Relaxed structures: Im-3m Na(110) on Fd-3m ScNi2(111)

8 cells of Na(110) on 5 of ScNi2(111), with [001] along [1-21]; the film is strained by +2.2% and +0.1% in the plane and −0.4% along its normal. The learned potential PET-MAD placed the film on the substrate, for up to three pairs of terminations. DFT then relaxed up to 6 Å on each side of the interface, with the rest of the substrate held and the rest of the film rigid, and the same atoms of each slab alone.

The interface (Na32Ni60Sc30), relaxed in r2SCAN+rVV10:
122
Lattice="0 8.3745 0 -12.0875 -4.1872 0 0 0 34.56" pbc="T T F"
Sc -9.668 -0.005 6.564
Sc -4.833 -0.005 6.564
Sc -12.086 4.183 6.564
Sc -7.251 4.183 6.564
Sc -2.416 4.183 6.564
Ni -12.085 -1.398 7.055
Ni -7.25 -1.398 7.055
Ni -9.667 2.789 7.055
Ni -4.832 2.789 7.055
Ni -2.415 6.976 7.055
Sc -9.666 -2.794 7.63
Sc -12.084 1.393 7.63
Sc -7.248 1.393 7.63
Sc -2.413 1.393 7.63
Sc -4.831 5.581 7.63
Ni -10.877 -0.698 9.001
Ni -8.466 -0.697 9.001
Ni -6.042 -0.698 9.001
Ni -3.631 -0.697 9.001
Ni -9.669 1.389 9.001
Ni -4.834 1.389 9.001
Ni 0.001 1.389 9.001
Ni -10.883 3.49 9.001
Ni -8.46 3.489 9.001
Ni -6.048 3.49 9.001
Ni -3.625 3.489 9.001
Ni -1.213 3.49 9.001
Ni -7.252 5.576 9.001
Ni -2.417 5.576 9.001
Ni -1.207 7.676 9.001
Sc -9.67 -2.792 10.544
Sc -7.253 1.396 10.544
Sc -2.418 1.396 10.544
Sc -4.835 5.583 10.544
Sc 0 5.583 10.544
Ni -9.671 0.001 10.98
Ni -4.836 0.001 10.98
Ni -0.001 0.001 10.98
Ni -7.253 4.188 10.98
Ni -2.418 4.188 10.98
Sc -7.253 -1.395 11.482
Sc -9.67 2.792 11.482
Sc -4.835 2.792 11.482
Sc 0 2.792 11.482
Sc -2.417 6.979 11.482
Ni -10.879 -3.492 12.94
Ni -4.83 -1.395 12.947
Ni -8.462 0.698 12.947
Ni -6.04 0.694 12.939
Ni -3.622 0.696 12.949
Ni -1.202 0.69 12.943
Ni -12.082 2.794 12.946
Ni -7.247 2.792 12.947
Ni -6.042 4.885 12.934
Ni -3.619 4.881 12.95
Ni -9.669 -1.396 12.955
Ni -10.876 0.693 12.958
Ni -2.408 2.792 12.956
Ni -8.46 4.878 12.951
Ni -1.205 4.885 12.955
Sc -12.084 -1.393 14.423
Sc -7.267 -1.385 14.414
Sc -9.672 2.783 14.434
Sc -4.811 2.802 14.414
Sc -2.409 6.97 14.432
Ni -9.688 -2.813 14.9
Ni -12.084 1.424 14.911
Ni -7.233 1.393 14.887
Ni -2.389 1.375 14.901
Ni -4.849 5.578 14.886
Sc -4.842 0.007 15.572
Sc -12.082 4.184 15.606
Sc -7.234 4.194 15.565
Sc -9.672 0.004 15.67
Sc -2.403 4.191 15.677
Ni -8.396 -2.12 16.715
Ni -12.081 -0.04 16.722
Ni -8.468 2.134 16.727
Ni -3.687 2.072 16.711
Ni -3.612 6.322 16.718
Ni -10.892 -2.085 16.786
Ni -6.033 -2.042 16.771
Ni -7.282 -0.009 16.766
Ni -2.428 -0.003 16.823
Ni -10.871 2.12 16.826
Ni -6.048 2.146 16.77
Ni -1.193 2.103 16.794
Ni -9.657 4.183 16.823
Ni -4.803 4.181 16.772
Ni -1.213 6.308 16.825
Na -0.019 0.251 18.846
Na -5.432 0.313 18.882
Na -6.725 4.472 18.856
Na -9.181 -1.24 19.131
Na -2.953 2.909 19.149
Na -0.048 4.756 19.305
Na -3.001 6.517 19.349
Na -9.186 2.341 19.354
Na -6.101 -1.675 22.057
Na -6.101 2.51 22.071
Na -0.053 2.51 22.139
Na -3.07 0.466 22.209
Na -9.131 4.662 22.203
Na -0.059 6.747 22.261
Na -9.134 0.423 22.387
Na -3.069 4.608 22.386
Na -9.15 -1.656 25.268
Na -6.129 0.437 25.268
Na -0.085 0.437 25.268
Na -9.15 2.531 25.268
Na -3.107 2.531 25.268
Na -6.129 4.625 25.268
Na -0.085 4.624 25.268
Na -3.107 6.718 25.268
Na -6.128 -1.652 28.211
Na -9.15 0.441 28.211
Na -3.107 0.441 28.211
Na -6.128 2.535 28.211
Na -0.085 2.535 28.211
Na -9.15 4.628 28.211
Na -3.107 4.628 28.211
Na -0.085 6.722 28.211

The strained slab of Im-3m Na(110) alone (Na32), relaxed in r2SCAN+rVV10:
32
Lattice="0 8.3745 0 -12.0875 -4.1872 0 0 0 22.4" pbc="T T F"
Na -9.161 -1.667 6.711
Na -6.146 0.432 6.718
Na -0.093 0.428 6.723
Na -9.16 2.523 6.711
Na -3.115 2.515 6.716
Na -6.135 4.611 6.725
Na -0.098 4.614 6.714
Na -3.118 6.713 6.715
Na -6.146 -1.663 9.67
Na -9.166 0.428 9.662
Na -3.121 0.428 9.671
Na -6.143 2.52 9.673
Na -0.104 2.527 9.67
Na -9.17 4.615 9.667
Na -3.125 4.617 9.664
Na -0.101 6.705 9.669
Na -9.161 -1.663 12.653
Na -6.139 0.431 12.653
Na -0.096 0.431 12.653
Na -9.161 2.524 12.653
Na -3.117 2.524 12.653
Na -6.139 4.618 12.653
Na -0.096 4.618 12.653
Na -3.117 6.712 12.653
Na -6.139 -1.659 15.596
Na -9.161 0.435 15.596
Na -3.117 0.435 15.596
Na -6.139 2.528 15.596
Na -0.095 2.528 15.596
Na -9.161 4.622 15.596
Na -3.117 4.622 15.596
Na -0.095 6.716 15.596

The interface (Na32Ni60Sc30), relaxed in r2SCAN+rVV10:
122
Lattice="0 8.3745 0 -12.0875 -4.1872 0 0 0 34.56" pbc="T T F"
Ni -10.864 -2.106 6.622
Ni -8.479 -2.106 6.622
Ni -7.254 0.017 6.622
Ni -2.419 0.017 6.622
Ni -10.897 2.081 6.622
Ni -8.446 2.081 6.622
Ni -6.062 2.082 6.622
Ni -3.611 2.081 6.622
Ni -1.227 2.082 6.622
Ni -9.672 4.204 6.622
Ni -4.837 4.204 6.622
Ni -0.002 4.204 6.622
Ni -6.029 6.269 6.622
Ni -3.644 6.269 6.622
Ni -1.194 6.269 6.622
Sc -9.671 -0.003 7.746
Sc -4.836 -0.003 7.746
Sc -7.254 4.185 7.746
Sc -2.419 4.185 7.746
Sc -0.001 8.372 7.746
Ni -7.253 -1.397 8.497
Ni -9.671 2.79 8.497
Ni -4.836 2.79 8.497
Ni -0.001 2.79 8.497
Ni -2.418 6.978 8.497
Sc -9.671 -2.793 8.92
Sc -7.253 1.394 8.92
Sc -2.418 1.394 8.92
Sc -4.835 5.581 8.92
Sc -0.001 5.581 8.92
Ni -12.086 -2.797 10.425
Ni -10.873 -0.696 10.423
Ni -8.464 -0.696 10.426
Ni -6.038 -0.696 10.423
Ni -3.629 -0.696 10.426
Ni -9.668 1.39 10.425
Ni -4.833 1.39 10.425
Ni -10.882 3.491 10.426
Ni -8.456 3.492 10.423
Ni -6.046 3.491 10.426
Ni -3.621 3.492 10.423
Ni -1.212 3.491 10.426
Ni -7.251 5.577 10.425
Ni -2.416 5.577 10.425
Ni -1.203 7.679 10.423
Sc -9.675 -2.796 11.902
Sc -12.084 1.381 11.898
Sc -7.243 1.395 11.905
Sc -2.413 1.399 11.904
Sc -4.836 5.567 11.898
Ni -12.084 -4.186 12.376
Ni -9.669 -0.006 12.376
Ni -4.838 0.004 12.375
Ni -7.249 4.175 12.378
Ni -2.417 4.172 12.378
Sc -7.254 -1.4 12.808
Sc -9.669 2.787 12.816
Sc -2.419 6.974 12.798
Sc -4.831 2.787 12.863
Sc 0.001 2.788 12.869
Ni -4.834 -1.398 14.345
Ni -10.881 -3.496 14.384
Ni -9.677 -1.398 14.372
Ni -10.879 0.685 14.368
Ni -8.459 0.699 14.366
Ni -6.035 0.696 14.387
Ni -3.628 0.695 14.366
Ni -1.197 0.694 14.373
Ni -12.079 2.788 14.351
Ni -7.243 2.794 14.393
Ni -2.418 2.788 14.4
Ni -8.456 4.884 14.359
Ni -6.043 4.877 14.37
Ni -3.628 4.875 14.362
Ni -1.205 4.874 14.361
Sc -7.254 -1.377 15.675
Sc -9.647 2.795 15.69
Sc -2.398 6.994 15.657
Sc -0.022 2.745 15.808
Sc -4.843 2.759 15.792
Ni -12.086 1.399 16.346
Ni -4.836 5.597 16.348
Ni -9.655 -2.795 16.37
Ni -2.414 1.345 16.38
Ni -7.254 1.39 16.412
Sc -4.802 -0.086 16.712
Sc -9.666 0.005 16.678
Sc -12.077 4.096 16.744
Sc -7.267 4.243 16.72
Sc -2.434 4.258 16.673
Na -7.427 -1.149 18.975
Na -9.188 2.626 18.994
Na -2.409 7.243 19.016
Na -10.463 -2.533 19.12
Na -12.024 0.809 19.121
Na -5.894 1.872 19.124
Na -2.155 2.087 19.139
Na -4.834 5.061 19.145
Na -11.4 3.127 22.014
Na -8.166 5.017 21.993
Na -5.235 -1.045 22.05
Na -8.392 0.868 22.086
Na -2.287 5.034 22.09
Na -11.34 -1.183 22.244
Na -2.265 0.878 22.328
Na -5.241 2.995 22.32
Na -11.335 -3.276 25.189
Na -8.313 -1.182 25.189
Na -11.335 0.912 25.189
Na -5.291 0.911 25.189
Na -8.313 3.005 25.189
Na -2.269 3.005 25.189
Na -5.291 5.099 25.189
Na -2.269 7.192 25.189
Na -11.334 -1.178 28.132
Na -5.29 -1.178 28.132
Na -8.312 0.915 28.132
Na -2.269 0.915 28.132
Na -11.334 3.009 28.132
Na -5.29 3.009 28.132
Na -8.312 5.103 28.132
Na -2.269 5.103 28.132

The interface (Na32Ni60Sc30), relaxed in r2SCAN+rVV10:
122
Lattice="0 8.3745 0 -12.0875 -4.1872 0 0 0 34.56" pbc="T T F"
Ni -12.084 -1.394 6.63
Ni -7.249 -1.394 6.63
Ni -9.666 2.793 6.63
Ni -4.831 2.793 6.63
Ni -2.414 6.981 6.63
Sc -9.665 -2.797 7.005
Sc -12.083 1.39 7.005
Sc -7.248 1.39 7.005
Sc -2.413 1.39 7.005
Sc -4.83 5.577 7.005
Ni -10.877 -0.703 8.511
Ni -8.46 -0.696 8.509
Ni -6.042 -0.703 8.511
Ni -3.625 -0.696 8.509
Ni -9.672 1.394 8.511
Ni -4.837 1.394 8.511
Ni -0.002 1.394 8.511
Ni -10.878 3.492 8.509
Ni -8.459 3.484 8.511
Ni -6.043 3.492 8.509
Ni -3.624 3.484 8.511
Ni -1.208 3.492 8.509
Ni -7.254 5.582 8.511
Ni -2.419 5.582 8.511
Ni -1.207 7.671 8.511
Sc -9.669 -2.796 9.958
Sc -7.252 1.391 9.958
Sc -2.417 1.391 9.958
Sc -4.834 5.579 9.958
Sc 0.001 5.579 9.958
Ni -9.67 -0.001 10.453
Ni -4.835 -0.001 10.453
Ni -7.252 4.186 10.453
Ni -2.417 4.186 10.453
Ni 0 8.373 10.453
Sc -7.252 -1.399 10.914
Sc -9.67 2.788 10.914
Sc -4.835 2.788 10.914
Sc 0 2.788 10.914
Sc -2.417 6.975 10.914
Ni -10.874 -3.494 12.416
Ni -9.67 -1.409 12.408
Ni -4.836 -1.408 12.413
Ni -10.885 0.698 12.401
Ni -8.452 0.697 12.402
Ni -6.048 0.697 12.406
Ni -3.62 0.694 12.414
Ni -1.212 0.694 12.415
Ni -7.252 2.783 12.407
Ni -2.417 2.779 12.413
Ni -8.463 4.882 12.415
Ni -6.038 4.88 12.417
Ni -3.63 4.883 12.413
Ni -1.202 4.883 12.407
Ni -0.001 6.97 12.406
Sc -12.085 -1.413 13.882
Sc -7.251 -1.413 13.882
Sc -9.668 2.794 13.88
Sc -4.833 2.784 13.882
Sc -2.416 6.972 13.882
Ni -9.668 -2.8 14.412
Ni -12.085 1.393 14.396
Ni -7.251 1.393 14.395
Ni -2.415 1.383 14.417
Ni -4.832 5.571 14.419
Sc -9.669 0.001 14.708
Sc -4.841 -0.007 14.738
Sc -2.41 4.18 14.737
Sc -7.246 4.173 14.77
Sc -0.004 8.36 14.768
Ni -10.893 -2.092 16.336
Ni -8.444 -2.09 16.337
Ni -7.234 -0.03 16.3
Ni -10.866 2.091 16.316
Ni -8.473 2.086 16.314
Ni -6.042 2.082 16.327
Ni -3.657 2.056 16.338
Ni -0.012 4.157 16.3
Ni -3.593 6.248 16.342
Ni -1.21 6.264 16.326
Ni -2.374 -0.043 16.353
Ni -1.198 2.091 16.354
Ni -4.872 4.144 16.354
Ni -9.667 4.164 16.361
Ni -6.052 6.274 16.354
Sc -4.738 -0.082 17.52
Sc -9.668 -0.034 17.471
Sc -2.512 4.104 17.519
Sc -11.995 -4.142 17.579
Sc -7.346 4.234 17.582
Na -2.43 1.383 19.224
Na -4.822 5.567 19.225
Na -9.676 -2.759 19.409
Na -7.239 -0.632 19.44
Na -9.665 2.384 19.392
Na -5.48 2.429 19.359
Na -0.013 3.565 19.441
Na -1.777 6.621 19.356
Na -3.923 -0.545 21.986
Na -3.342 3.64 21.995
Na -0.514 1.188 22.087
Na -6.749 5.367 22.084
Na -9.672 -0.548 22.16
Na -6.75 1.526 22.332
Na -0.517 5.709 22.332
Na -9.681 3.581 22.45
Na -9.692 -2.735 25.182
Na -6.67 -0.641 25.182
Na -9.692 1.453 25.182
Na -3.648 1.453 25.182
Na -6.67 3.546 25.182
Na -0.626 3.546 25.182
Na -3.648 5.64 25.182
Na -0.626 7.734 25.182
Na -9.692 -0.637 28.125
Na -3.648 -0.637 28.125
Na -6.67 1.457 28.125
Na -0.626 1.457 28.125
Na -9.692 3.55 28.125
Na -3.648 3.55 28.125
Na -6.67 5.644 28.125
Na -0.626 5.644 28.125
